Relaxed point defects in Cu10Hg3Zn2Sn5S20 (C2)

Each is one defect in a periodic cell, named by the atoms that it adds and removes. Nearby atoms may have rearranged, and its site needn't be the most stable one. Unless it was free, the lattice is the bulk crystal's, which may come from another functional.

Ru in place of one Cu atom (Cu29Hg9RuS60Sn15Zn6, charge -3), loosely relaxed in r2SCAN:
120
Lattice="6.1089 -8.263 -0.001 6.1089 8.263 -0.001 -0.2059 0 24.6154" pbc="T T T"
Hg 6.25 -5.754 0.081
S 4.328 -4.1 0.633
S 10.376 -1.321 0.566
S 4.244 1.316 0.632
Cu 8.749 -2.806 1.179
Cu 8.651 2.875 1.263
Ru 2.97 -0.323 1.927
S 7.13 -1.41 1.956
S 6.823 4.106 1.997
S 1.02 1.153 2.097
Sn 4.766 -2.237 2.24
Sn 11.053 0.021 2.491
Sn 4.913 2.732 2.48
S 9.021 -4.221 2.954
S 9.047 1.403 2.985
S 2.522 -1.802 3.622
Cu 7.185 -5.434 3.658
Cu 7.361 0.045 3.71
Cu 6.778 5.285 3.934
S 5.642 -3.818 4.177
S 5.641 1.436 4.45
S 5.382 6.974 4.533
Hg 9.773 3.087 4.771
Hg 3.536 0.094 4.862
Hg 9.484 -2.775 4.983
S 7.539 -1.231 5.621
S 1.437 1.553 5.609
S 7.538 4.057 5.742
Cu 5.877 -2.734 6.182
Cu 12.046 0.075 6.294
Cu 5.871 2.659 6.376
S 10.299 1.435 6.924
S 4.192 -1.408 7.01
S 4.178 4.062 7.014
Sn 2.229 -2.741 7.503
Sn 8.39 0.066 7.483
Sn 2.191 2.769 7.541
S 6.407 -4.031 8.062
S 6.427 6.951 8.094
S 6.423 1.365 8.177
Cu 4.689 -5.453 8.684
Cu 4.667 -0.011 8.741
Cu 4.713 5.528 8.703
S 9.032 -1.42 9.349
S 2.9 1.32 9.407
S 9.01 4.093 9.402
Zn 7.141 -2.725 9.854
Zn 1.027 0.001 9.902
Zn 7.159 2.749 9.908
S 5.268 -6.904 10.405
S 5.279 4.084 10.428
S 5.271 -1.427 10.463
Cu 3.508 -2.752 11.117
Cu 9.625 0.011 11.061
Cu 3.516 2.76 11.108
S 7.876 -4.085 11.663
S 1.764 -1.344 11.701
S 7.892 1.402 11.704
Sn 5.975 -5.497 12.268
Sn 5.979 -0.001 12.306
Sn 5.969 5.501 12.288
S 10.163 -1.348 12.843
S 4.068 -4.102 12.903
S 4.066 1.406 12.899
Cu 8.437 -2.747 13.473
Cu 2.328 0.004 13.5
Cu 8.442 2.757 13.497
S 6.665 -6.914 14.128
S 6.67 4.084 14.145
S 6.677 -1.417 14.163
Zn 10.893 0.008 14.632
Zn 4.797 -2.742 14.699
Zn 4.799 2.753 14.702
S 2.92 -1.436 15.205
S 9.034 1.319 15.196
S 2.924 4.079 15.174
Cu 7.246 -5.467 15.851
Cu 7.261 0.016 15.891
Cu 7.248 5.515 15.875
S 5.489 6.926 16.388
S 5.515 -4.069 16.485
S 5.518 1.419 16.488
Sn 9.724 -2.771 17.074
Sn 3.596 0.008 17.087
Sn 9.694 2.785 17.065
S 1.632 1.356 17.545
S 7.773 -1.415 17.597
S 7.732 4.09 17.587
Cu 5.951 -8.173 18.159
Cu 6.028 -2.721 18.316
Cu 6.008 2.767 18.331
S 4.386 -1.276 18.99
S 10.489 1.534 18.98
S 4.298 4.152 18.969
Hg 2.243 -2.646 19.692
Hg 8.52 -0.017 19.678
Hg 2.32 2.594 19.772
S 6.273 6.948 19.876
S 6.47 -4.031 20.141
S 6.464 1.441 20.16
Cu 4.816 -5.448 20.891
Cu 4.789 -0.003 20.896
Cu 4.808 5.477 20.85
S 3.1 -4.061 21.634
S 9.224 -1.42 21.651
S 3.005 1.188 21.66
Sn 7.228 -2.781 22.123
Sn 7.238 2.804 22.059
Sn 1.041 -0.447 22.212
S 5.337 -6.923 22.526
S 5.267 -1.426 22.624
S 5.203 4.021 22.585
Cu 9.774 0.048 23.385
Cu 3.519 2.598 23.391
Cu 3.488 -2.692 23.504
S 8.026 -4.128 23.995
S 8.091 1.561 23.974
Hg 6.253 5.627 24.384
S 2.159 -1.103 24.542
Hg 6.217 -0.011 24.599

Ru in place of one Cu atom (Cu29Hg9RuS60Sn15Zn6, charge -2, atomic moments summing to 0.8 μB), loosely relaxed in r2SCAN:
120
Lattice="6.1089 -8.263 -0.001 6.1089 8.263 -0.001 -0.2059 0 24.6154" pbc="T T T"
Hg 6.264 -5.65 0.122
S 4.289 -4.116 0.625
S 10.346 -1.298 0.575
S 4.222 1.321 0.591
Cu 8.72 -2.786 1.195
Cu 8.631 2.847 1.27
Ru 2.924 -0.333 1.804
S 7.089 -1.401 1.968
S 6.803 4.07 2.005
S 0.973 1.144 2.065
Sn 4.726 -2.253 2.219
Sn 11.021 0.027 2.52
Sn 4.879 2.714 2.477
S 9.008 -4.219 2.949
S 9.035 1.405 3.003
S 2.487 -1.799 3.537
Cu 7.176 -5.429 3.649
Cu 7.348 0.049 3.724
Cu 6.764 5.266 3.937
S 5.618 -3.818 4.168
S 5.615 1.422 4.438
S 5.379 6.962 4.532
Hg 3.488 0.094 4.822
Hg 9.782 3.065 4.833
Hg 9.48 -2.796 5.009
S 7.547 -1.236 5.617
S 1.429 1.553 5.586
S 7.545 4.069 5.733
Cu 5.874 -2.726 6.178
Cu 12.05 0.071 6.296
Cu 5.884 2.659 6.357
S 10.305 1.425 6.932
S 4.174 -1.393 6.965
S 4.187 4.054 7.014
Sn 2.229 -2.733 7.501
Sn 8.385 0.057 7.488
Sn 2.19 2.761 7.528
S 6.412 -4.03 8.049
S 6.426 6.953 8.092
S 6.428 1.374 8.165
Cu 4.699 -5.453 8.688
Cu 4.668 -0.013 8.717
Cu 4.71 5.529 8.703
S 9.036 -1.421 9.357
S 2.903 1.318 9.391
S 9.016 4.097 9.388
Zn 7.136 -2.724 9.856
Zn 1.023 0.007 9.902
Zn 7.154 2.763 9.905
S 5.261 -6.906 10.411
S 5.258 -1.424 10.446
S 5.269 4.087 10.429
Cu 3.506 -2.756 11.116
Cu 9.625 0.006 11.081
Cu 3.511 2.754 11.104
S 7.873 -4.085 11.661
S 1.761 -1.344 11.697
S 7.885 1.407 11.699
Sn 5.975 -5.505 12.274
Sn 5.977 -0.005 12.288
Sn 5.969 5.5 12.286
S 4.067 -4.106 12.903
S 10.17 -1.347 12.874
S 4.067 1.403 12.896
Cu 8.435 -2.754 13.475
Cu 2.326 0.001 13.495
Cu 8.437 2.754 13.497
S 6.666 -6.922 14.14
S 6.674 -1.417 14.156
S 6.668 4.089 14.152
Zn 4.8 -2.748 14.694
Zn 10.898 0.004 14.671
Zn 4.796 2.755 14.694
S 2.917 -1.44 15.208
S 9.026 1.319 15.209
S 2.915 4.073 15.194
Cu 7.243 -5.492 15.868
Cu 7.247 0.013 15.884
Cu 7.241 5.518 15.88
S 5.517 -4.075 16.491
S 5.517 1.43 16.494
S 5.5 6.934 16.46
Sn 9.721 -2.77 17.077
Sn 3.609 0.001 17.077
Sn 9.709 2.77 17.073
S 7.762 -1.422 17.597
S 1.638 1.331 17.572
S 7.74 4.084 17.594
Cu 5.975 -8.214 18.261
Cu 6.026 -2.739 18.315
Cu 6.01 2.766 18.331
S 4.402 -1.27 18.99
S 10.494 1.521 19.003
S 4.344 4.195 18.993
Hg 2.309 -2.676 19.631
Hg 8.512 -0.02 19.646
Hg 2.356 2.643 19.704
S 6.364 6.962 20.035
S 6.479 -4.041 20.148
S 6.466 1.449 20.167
Cu 4.826 -5.461 20.888
Cu 4.809 -0.004 20.884
Cu 4.809 5.497 20.862
S 3.106 -4.088 21.608
S 9.224 -1.404 21.647
S 3.061 1.256 21.64
Sn 7.252 -2.784 22.109
Sn 7.251 2.794 22.065
Sn 1.108 -0.255 22.225
S 5.339 -6.888 22.58
S 5.298 -1.428 22.608
S 5.249 4.063 22.609
Cu 3.606 -2.778 23.44
Cu 9.76 0.056 23.375
Cu 3.551 2.657 23.383
S 8.042 -4.102 23.999
S 8.087 1.553 23.982
S 2.166 -1.273 24.434
Hg 6.149 5.614 24.49
Hg 6.205 -0.004 24.598

Ru in place of one Cu atom (Cu29Hg9RuS60Sn15Zn6, atomic moments summing to 2.5 μB), relaxed in r2SCAN:
120
Lattice="6.1089 -8.263 -0.001 6.1089 8.263 -0.001 -0.2059 0 24.6154" pbc="T T T"
S 4.104 -4.026 0.608
S 10.196 -1.267 0.598
S 4.148 1.5 0.558
Ru 2.425 0.043 1.243
Cu 8.54 -2.714 1.255
Cu 8.538 2.815 1.255
S 6.785 -6.856 2.037
S 6.815 -1.407 2.034
S 6.85 4.157 2.042
Sn 10.914 0.048 2.528
Sn 4.883 2.797 2.511
Sn 4.852 -2.757 2.564
S 8.991 -4.149 2.987
S 8.923 1.376 2.998
S 2.874 -1.393 3.05
Cu 7.298 -5.467 3.784
Cu 7.231 0.039 3.766
Cu 7.259 5.582 3.789
S 5.594 1.485 4.449
S 5.576 6.991 4.444
S 5.616 -4.081 4.475
Hg 9.655 -2.737 5.018
Hg 9.651 2.757 5.029
Hg 3.587 0.03 5.094
S 7.625 -1.274 5.615
S 1.529 1.475 5.629
S 7.639 4.249 5.622
Cu 6.027 -2.766 6.316
Cu 12.115 0.01 6.305
Cu 6.016 2.78 6.305
S 4.286 -1.456 7.039
S 10.369 1.317 7.019
S 4.265 4.083 7.011
Sn 8.392 -0.006 7.547
Sn 2.291 -2.753 7.561
Sn 2.297 2.755 7.555
S 6.484 -4.106 8.119
S 6.482 1.418 8.099
S 6.483 6.925 8.106
Cu 4.752 -5.502 8.743
Cu 4.768 0.011 8.745
Cu 4.758 5.523 8.736
S 9.068 -1.455 9.397
S 2.968 1.295 9.401
S 9.068 4.05 9.404
Zn 7.183 -2.769 9.922
Zn 1.075 -0.014 9.919
Zn 7.179 2.736 9.917
S 5.31 -6.95 10.449
S 5.309 4.07 10.443
S 5.312 -1.44 10.453
Cu 3.551 -2.774 11.121
Cu 9.658 -0.019 11.115
Cu 3.553 2.734 11.119
S 7.917 -4.124 11.702
S 1.806 -1.368 11.702
S 7.914 1.385 11.7
Sn 6 -5.523 12.303
Sn 6.002 -0.015 12.308
Sn 6 5.495 12.299
S 4.088 -4.124 12.911
S 10.194 -1.37 12.903
S 4.087 1.384 12.91
Cu 8.457 -2.77 13.497
Cu 2.346 -0.016 13.499
Cu 8.456 2.739 13.495
S 6.687 -6.946 14.162
S 6.692 -1.436 14.166
S 6.689 4.071 14.157
Zn 4.819 -2.764 14.696
Zn 10.92 -0.009 14.687
Zn 4.817 2.745 14.695
S 2.926 -1.459 15.213
S 9.031 1.297 15.211
S 2.923 4.049 15.212
Cu 7.242 -5.503 15.876
Cu 7.245 0.006 15.881
Cu 7.245 5.511 15.873
S 5.522 -4.087 16.507
S 5.519 1.418 16.505
S 5.515 6.921 16.49
Sn 9.711 -2.759 17.055
Sn 3.605 -0.002 17.057
Sn 9.716 2.754 17.051
S 7.74 -1.437 17.596
S 1.626 1.313 17.588
S 7.735 4.064 17.586
Cu 6 -2.741 18.317
Cu -0.124 0.012 18.289
Cu 5.999 2.762 18.316
S 4.377 -1.265 18.996
S 10.484 1.491 18.987
S 4.365 4.227 18.986
Hg 2.352 -2.739 19.567
Hg 8.474 0.008 19.584
Hg 2.349 2.748 19.587
S 6.398 6.952 20.113
S 6.425 -4.048 20.164
S 6.424 1.454 20.165
Cu 4.758 -5.462 20.846
Cu 4.742 5.549 20.83
Cu 4.751 0.046 20.855
S 3.041 -4.142 21.604
S 9.158 -1.382 21.62
S 3.028 1.351 21.614
Sn 1.052 -0.025 22.045
Sn 7.183 -2.736 22.078
Sn 7.177 2.77 22.079
S 5.211 -6.915 22.562
S 5.206 -1.404 22.579
S 5.199 4.108 22.559
Cu 3.485 2.8 23.339
Cu 3.51 -2.741 23.359
Cu 9.609 0.051 23.367
S 7.941 -4.021 24.012
S 1.817 -1.335 23.981
S 7.944 1.498 24.017
Hg 5.9 -5.487 24.569
Hg 5.962 -0.015 24.606
Hg 5.87 5.49 24.605

Ru in place of one Cu atom (Cu29Hg9RuS60Sn15Zn6, charge +2, atomic moments summing to 0.8 μB), loosely relaxed in r2SCAN:
120
Lattice="6.1089 -8.263 -0.001 6.1089 8.263 -0.001 -0.2059 0 24.6154" pbc="T T T"
Hg 6.042 5.48 0.004
S 4.132 1.507 0.506
S 4.114 -4.045 0.61
S 10.187 -1.255 0.576
Cu 8.531 -2.69 1.251
Ru 2.53 0.039 1.304
Cu 8.541 2.812 1.26
S 6.883 -6.954 1.983
S 6.81 -1.375 2.041
S 6.832 4.129 2.03
Sn 4.866 -2.759 2.54
Sn 10.92 -0.022 2.544
Sn 4.857 2.799 2.532
S 8.988 -4.131 2.976
S 8.983 1.378 2.989
S 2.819 -1.408 3.065
Cu 7.306 -5.507 3.72
Cu 7.278 0.065 3.78
Cu 7.222 5.549 3.793
S 5.613 -4.11 4.415
S 5.596 1.467 4.436
S 5.56 6.955 4.465
Hg 9.613 -2.762 5.09
Hg 9.642 2.73 5.088
Hg 3.571 0.086 5.181
S 7.616 -1.273 5.612
S 1.503 1.486 5.615
S 7.641 4.233 5.617
Cu 6.027 -2.813 6.285
Cu 12.111 -0.006 6.308
Cu 6.018 2.758 6.307
S 4.298 -1.481 6.999
S 10.376 1.302 7.034
S 4.274 4.061 7.022
Sn 2.285 -2.762 7.573
Sn 8.39 -0.017 7.568
Sn 2.288 2.751 7.575
S 6.478 -4.109 8.107
S 6.479 1.407 8.098
S 6.485 6.92 8.103
Cu 4.768 -0.022 8.732
Cu 4.768 5.513 8.748
Cu 4.763 -5.511 8.761
S 9.076 -1.469 9.401
S 2.974 1.276 9.387
S 9.078 4.044 9.398
Zn 7.18 -2.773 9.931
Zn 1.071 -0.02 9.937
Zn 7.179 2.735 9.927
S 5.307 -1.449 10.446
S 5.311 -6.958 10.457
S 5.311 4.063 10.451
Cu 3.553 -2.788 11.126
Cu 9.661 -0.034 11.125
Cu 3.553 2.715 11.113
S 7.923 -4.133 11.695
S 1.813 -1.375 11.703
S 7.921 1.382 11.699
Sn 6.004 -5.523 12.309
Sn 6.001 -0.013 12.302
Sn 6.004 5.494 12.308
S 4.088 -4.129 12.914
S 10.198 -1.374 12.916
S 4.087 1.381 12.91
Cu 8.457 -2.781 13.491
Cu 2.349 -0.022 13.498
Cu 8.457 2.731 13.498
S 6.694 -6.95 14.164
S 6.693 -1.441 14.155
S 6.694 4.069 14.166
Zn 4.819 -2.762 14.692
Zn 10.928 -0.007 14.694
Zn 4.82 2.744 14.691
S 2.924 -1.461 15.217
S 9.034 1.297 15.221
S 2.925 4.049 15.215
Cu 7.246 -5.507 15.874
Cu 7.241 0.002 15.865
Cu 7.24 5.511 15.875
S 5.528 -4.086 16.507
S 5.525 1.419 16.506
S 5.527 6.931 16.518
Sn 9.715 -2.749 17.042
Sn 3.61 0.003 17.042
Sn 9.722 2.762 17.046
S 7.734 -1.437 17.587
S 1.619 1.306 17.589
S 7.734 4.067 17.594
Cu 5.995 -2.739 18.308
Cu -0.128 0.01 18.322
Cu 5.997 2.758 18.307
S 4.382 -1.253 18.993
S 10.482 1.515 19.013
S 4.379 4.244 18.987
Hg 2.373 -2.73 19.52
Hg 8.477 0.016 19.53
Hg 2.35 2.794 19.508
S 6.413 -4.045 20.161
S 6.424 1.465 20.168
S 6.414 6.963 20.162
Cu 4.747 0.06 20.841
Cu 4.734 5.566 20.815
Cu 4.714 -5.41 20.858
S 9.142 -1.367 21.608
S 3.038 1.389 21.584
S 3.013 -4.08 21.651
Sn 1.059 0.057 22.037
Sn 7.179 -2.729 22.051
Sn 7.171 2.782 22.064
S 5.184 -6.889 22.565
S 5.184 -1.404 22.566
S 5.205 4.144 22.568
Cu 9.578 0.071 23.345
Cu 3.471 2.824 23.301
Cu 3.452 -2.684 23.422
S 7.936 -4 24.014
S 7.921 1.515 24.024
S 1.82 -1.236 24.094
Hg 5.922 -5.473 24.537
Hg 6.019 -0.079 24.551

Co in place of one Cu atom (CoCu29Hg9S60Sn15Zn6, charge +2, atomic moments summing to 1.9 μB), loosely relaxed in r2SCAN:
120
Lattice="6.1089 -8.263 -0.001 6.1089 8.263 -0.001 -0.2059 0 24.6154" pbc="T T T"
Hg 6.059 5.477 0.005
S 4.092 -4.05 0.596
S 10.189 -1.274 0.578
S 4.081 1.449 0.607
Cu 8.532 -2.714 1.246
Co 2.413 0.025 1.249
Cu 8.53 2.79 1.251
S 6.815 -6.926 2.005
S 6.827 -1.38 2.024
S 6.808 4.096 2.02
Sn 4.878 -2.75 2.504
Sn 10.918 -0.016 2.53
Sn 4.832 2.781 2.56
S 8.976 -4.128 2.991
S 2.876 -1.38 2.993
S 8.988 1.374 2.992
Cu 7.279 -5.472 3.738
Cu 7.257 5.57 3.741
Cu 7.278 0.055 3.764
S 5.593 -4.062 4.422
S 5.605 1.459 4.448
S 5.589 6.969 4.446
Hg 9.646 -2.739 5.054
Hg 3.555 0.061 5.101
Hg 9.646 2.76 5.058
S 7.633 -1.268 5.61
S 1.51 1.493 5.607
S 7.641 4.256 5.596
Cu 6.021 -2.768 6.286
Cu 12.116 0.007 6.299
Cu 6.024 2.773 6.293
S 4.281 -1.446 6.996
S 10.378 1.317 7.016
S 4.277 4.074 7.012
Sn 2.288 -2.749 7.55
Sn 8.397 -0.001 7.553
Sn 2.293 2.76 7.552
S 6.484 -4.092 8.099
S 6.488 1.424 8.095
S 6.485 6.93 8.101
Cu 4.764 -5.504 8.738
Cu 4.769 0 8.722
Cu 4.763 5.517 8.734
S 9.08 -1.454 9.396
S 2.977 1.296 9.387
S 9.081 4.057 9.388
Zn 7.188 -2.764 9.918
Zn 1.082 -0.007 9.919
Zn 7.189 2.746 9.918
S 5.315 -6.946 10.448
S 5.313 -1.435 10.44
S 5.315 4.073 10.446
Cu 3.553 -2.776 11.113
Cu 9.662 -0.021 11.117
Cu 3.554 2.731 11.111
S 7.923 -4.121 11.699
S 1.814 -1.365 11.701
S 7.922 1.391 11.701
Sn 6.006 -5.52 12.305
Sn 6.005 -0.011 12.3
Sn 6.006 5.498 12.304
S 4.09 -4.12 12.906
S 10.199 -1.369 12.908
S 4.091 1.389 12.906
Cu 8.462 -2.776 13.498
Cu 2.354 -0.018 13.499
Cu 8.462 2.737 13.499
S 6.697 -6.945 14.166
S 6.696 -1.435 14.161
S 6.696 4.075 14.166
Zn 4.822 -2.763 14.696
Zn 10.933 -0.013 14.696
Zn 4.822 2.746 14.696
S 2.929 -1.456 15.217
S 9.042 1.298 15.216
S 2.929 4.052 15.219
Cu 7.254 -5.512 15.886
Cu 7.253 0.001 15.878
Cu 7.25 5.511 15.883
S 5.531 -4.089 16.508
S 5.53 1.419 16.507
S 5.53 6.931 16.52
Sn 9.723 -2.753 17.061
Sn 3.612 0.005 17.057
Sn 9.723 2.757 17.059
S 7.74 -1.439 17.595
S 1.625 1.308 17.604
S 7.739 4.069 17.599
Cu 6.005 -2.744 18.318
Cu -0.11 0 18.343
Cu 6.004 2.761 18.319
S 4.381 -1.265 18.997
S 10.484 1.493 19.005
S 4.379 4.238 19.003
Hg 2.37 -2.736 19.562
Hg 8.474 0.011 19.57
Hg 2.355 2.78 19.562
S 6.413 -4.053 20.169
S 6.42 1.457 20.169
S 6.409 6.945 20.191
Cu 4.736 -5.45 20.858
Cu 4.756 0.041 20.852
Cu 4.737 5.529 20.869
S 3.028 -4.121 21.634
S 9.144 -1.384 21.615
S 3.041 1.365 21.606
Sn 7.174 -2.735 22.073
Sn 1.049 0.055 22.051
Sn 7.172 2.772 22.074
S 5.178 -6.901 22.585
S 5.186 -1.409 22.578
S 5.19 4.089 22.603
Cu 3.47 -2.708 23.392
Cu 9.575 0.049 23.354
Cu 3.472 2.76 23.368
S 7.937 -4.023 24.014
S 1.795 -1.267 24.024
S 7.909 1.486 24.019
Hg 5.91 -5.469 24.565
Hg 5.949 -0.033 24.578

Co in place of one Cu atom (CoCu29Hg9S60Sn15Zn6, charge +4, atomic moments summing to 3.7 μB), loosely relaxed in r2SCAN:
120
Lattice="6.1089 -8.263 -0.001 6.1089 8.263 -0.001 -0.2059 0 24.6154" pbc="T T T"
Hg 6.06 5.477 0.009
S 4.089 -4.055 0.599
S 10.186 -1.28 0.578
S 4.083 1.446 0.608
Cu 8.53 -2.719 1.247
Co 2.412 0.026 1.248
Cu 8.529 2.777 1.254
S 6.815 -6.921 2.002
S 6.828 -1.387 2.024
S 6.816 4.097 2.017
Sn 4.872 -2.751 2.506
Sn 10.925 -0.015 2.528
Sn 4.839 2.782 2.553
S 8.975 -4.135 2.989
S 2.878 -1.381 2.996
S 8.987 1.368 2.994
Cu 7.28 -5.477 3.742
Cu 7.255 5.564 3.742
Cu 7.278 0.044 3.763
S 5.594 -4.065 4.42
S 5.608 1.455 4.449
S 5.592 6.968 4.447
Hg 9.651 -2.739 5.042
Hg 3.558 0.063 5.096
Hg 9.651 2.766 5.052
S 7.633 -1.272 5.609
S 1.512 1.487 5.609
S 7.642 4.252 5.595
Cu 6.018 -2.767 6.28
Cu 12.112 0.002 6.301
Cu 6.019 2.772 6.293
S 4.282 -1.447 6.998
S 10.384 1.322 7.013
S 4.277 4.077 7.01
Sn 2.286 -2.745 7.543
Sn 8.4 0.007 7.544
Sn 2.289 2.766 7.545
S 6.483 -4.085 8.102
S 6.489 1.43 8.1
S 6.484 6.933 8.11
Cu 4.762 -5.503 8.732
Cu 4.769 0.001 8.718
Cu 4.761 5.511 8.733
S 9.084 -1.446 9.393
S 2.983 1.307 9.385
S 9.087 4.066 9.387
Zn 7.195 -2.757 9.916
Zn 1.089 0.006 9.919
Zn 7.199 2.757 9.917
S 5.313 -6.941 10.445
S 5.315 -1.431 10.437
S 5.315 4.076 10.445
Cu 3.552 -2.768 11.109
Cu 9.661 -0.019 11.114
Cu 3.554 2.734 11.112
S 7.926 -4.116 11.702
S 1.817 -1.359 11.704
S 7.927 1.397 11.701
Sn 6.004 -5.515 12.302
Sn 6.01 -0.007 12.295
Sn 6.007 5.504 12.303
S 4.089 -4.112 12.902
S 10.197 -1.362 12.907
S 4.093 1.393 12.905
Cu 8.464 -2.774 13.501
Cu 2.355 -0.013 13.499
Cu 8.464 2.741 13.498
S 6.697 -6.94 14.165
S 6.699 -1.431 14.16
S 6.699 4.079 14.165
Zn 4.821 -2.758 14.694
Zn 10.93 -0.008 14.697
Zn 4.824 2.748 14.696
S 2.928 -1.45 15.214
S 9.037 1.304 15.214
S 2.928 4.054 15.22
Cu 7.253 -5.512 15.887
Cu 7.255 -0.002 15.88
Cu 7.251 5.513 15.884
S 5.531 -4.087 16.506
S 5.534 1.421 16.508
S 5.529 6.933 16.52
Sn 9.722 -2.752 17.067
Sn 3.614 0.007 17.061
Sn 9.722 2.758 17.062
S 7.737 -1.438 17.597
S 1.627 1.31 17.603
S 7.739 4.073 17.598
Cu 6.004 -2.748 18.32
Cu -0.109 0.001 18.346
Cu 6.005 2.761 18.325
S 4.378 -1.272 18.996
S 10.481 1.49 19.006
S 4.376 4.232 19.005
Hg 2.363 -2.736 19.569
Hg 8.468 0.012 19.575
Hg 2.348 2.776 19.572
S 6.41 -4.056 20.168
S 6.416 1.452 20.168
S 6.406 6.941 20.189
Cu 4.735 -5.457 20.861
Cu 4.755 0.032 20.854
Cu 4.731 5.524 20.874
S 3.028 -4.123 21.63
S 9.142 -1.39 21.615
S 3.04 1.357 21.604
Sn 7.168 -2.741 22.08
Sn 1.045 0.048 22.057
Sn 7.173 2.771 22.076
S 5.177 -6.905 22.587
S 5.184 -1.411 22.582
S 5.186 4.087 22.606
Cu 3.468 -2.718 23.393
Cu 9.574 0.037 23.355
Cu 3.467 2.752 23.367
S 7.936 -4.032 24.016
S 1.793 -1.27 24.02
S 7.912 1.476 24.021
Hg 5.904 -5.469 24.565
Hg 5.948 -0.037 24.582

Co in place of one Cu atom (CoCu29Hg9S60Sn15Zn6, atomic moments summing to 1.9 μB), loosely relaxed in r2SCAN:
120
Lattice="6.1089 -8.263 -0.001 6.1089 8.263 -0.001 -0.2059 0 24.6154" pbc="T T T"
Hg 6.095 -5.509 0
Hg 6.112 0.005 0.001
Hg 6.102 5.521 0.003
S 4.077 -4.033 0.597
S 10.186 -1.285 0.593
S 4.086 1.476 0.603
Cu 8.517 -2.719 1.24
Cu 2.413 0.04 1.246
Cu 8.505 2.813 1.259
S 6.807 -6.902 2.018
S 6.805 -1.393 2.026
S 6.796 4.14 2.055
Sn 4.828 -2.731 2.519
Sn 10.94 0.016 2.526
Sn 4.829 2.778 2.527
S 8.978 -4.122 3
S 2.844 -1.392 2.986
S 8.96 1.373 2.984
Cu 7.242 -5.436 3.725
Cu 7.259 0.056 3.76
Cu 7.223 5.591 3.8
S 5.58 -4.034 4.439
S 5.571 1.461 4.444
S 5.605 7.048 4.518
Hg 9.673 -2.695 5.017
Hg 3.538 0.006 5.021
Hg 9.667 2.735 5.042
S 7.625 -1.262 5.616
S 1.49 1.506 5.582
S 7.64 4.226 5.612
Cu 6.009 -2.735 6.296
Cu 6.015 2.762 6.299
Co 0.028 -0.022 6.391
S 4.261 -1.427 7.015
S 10.462 1.259 6.975
S 4.265 4.07 6.997
Sn 2.304 -2.781 7.548
Sn 8.429 0.004 7.536
Sn 2.287 2.76 7.528
S 6.482 -4.089 8.096
S 6.502 1.414 8.097
S 6.48 6.873 8.169
Cu 4.772 -5.532 8.694
Cu 4.769 0.021 8.732
Cu 4.711 5.498 8.736
S 9.062 -1.453 9.404
S 2.968 1.308 9.384
S 9.088 4.023 9.383
Zn 7.177 -2.77 9.916
Zn 1.089 0.009 9.943
Zn 7.179 2.736 9.916
S 5.309 -6.946 10.445
S 5.306 -1.439 10.443
S 5.311 4.066 10.449
Cu 3.556 -2.795 11.106
Cu 9.66 -0.02 11.12
Cu 3.552 2.734 11.117
S 7.916 -4.123 11.699
S 1.814 -1.382 11.696
S 7.916 1.386 11.701
Sn 6.003 -5.524 12.305
Sn 6.003 -0.018 12.3
Sn 6.005 5.491 12.301
S 4.089 -4.127 12.909
S 10.202 -1.373 12.908
S 4.091 1.383 12.907
Cu 8.46 -2.772 13.498
Cu 2.353 -0.026 13.493
Cu 8.459 2.736 13.5
S 6.699 -6.949 14.159
S 6.695 -1.435 14.163
S 6.696 4.075 14.163
Zn 4.826 -2.769 14.696
Zn 10.937 -0.017 14.695
Zn 4.826 2.74 14.696
S 2.935 -1.459 15.213
S 9.046 1.294 15.214
S 2.935 4.049 15.215
Cu 7.255 -5.508 15.878
Cu 7.255 0.005 15.881
Cu 7.255 5.513 15.882
S 5.53 -4.093 16.506
S 5.529 1.418 16.508
S 5.529 6.926 16.51
Sn 9.723 -2.758 17.061
Sn 3.613 -0.002 17.059
Sn 9.722 2.753 17.06
S 7.745 -1.439 17.597
S 1.636 1.314 17.599
S 7.745 4.07 17.599
Cu 6.005 -2.744 18.318
Cu -0.103 0.011 18.324
Cu 6.004 2.766 18.321
S 4.382 -1.266 18.997
S 10.49 1.488 18.998
S 4.382 4.245 19.004
Hg 2.367 -2.743 19.589
Hg 8.475 0.008 19.59
Hg 2.367 2.763 19.589
S 6.424 -4.051 20.168
S 6.424 1.458 20.171
S 6.424 6.964 20.171
Cu 4.758 -5.465 20.858
Cu 4.759 0.043 20.857
Cu 4.755 5.555 20.866
S 3.043 -4.143 21.622
S 9.149 -1.386 21.631
S 3.043 1.364 21.625
Sn 7.173 -2.738 22.088
Sn 1.063 0.018 22.088
Sn 7.172 2.776 22.086
S 5.194 -6.913 22.583
S 5.2 -1.398 22.588
S 5.199 4.109 22.591
Cu 3.488 -2.711 23.369
Cu 9.585 0.049 23.382
Cu 3.489 2.793 23.374
S 7.917 -4.04 24.016
S 1.814 -1.278 24.016
S 7.914 1.491 24.023
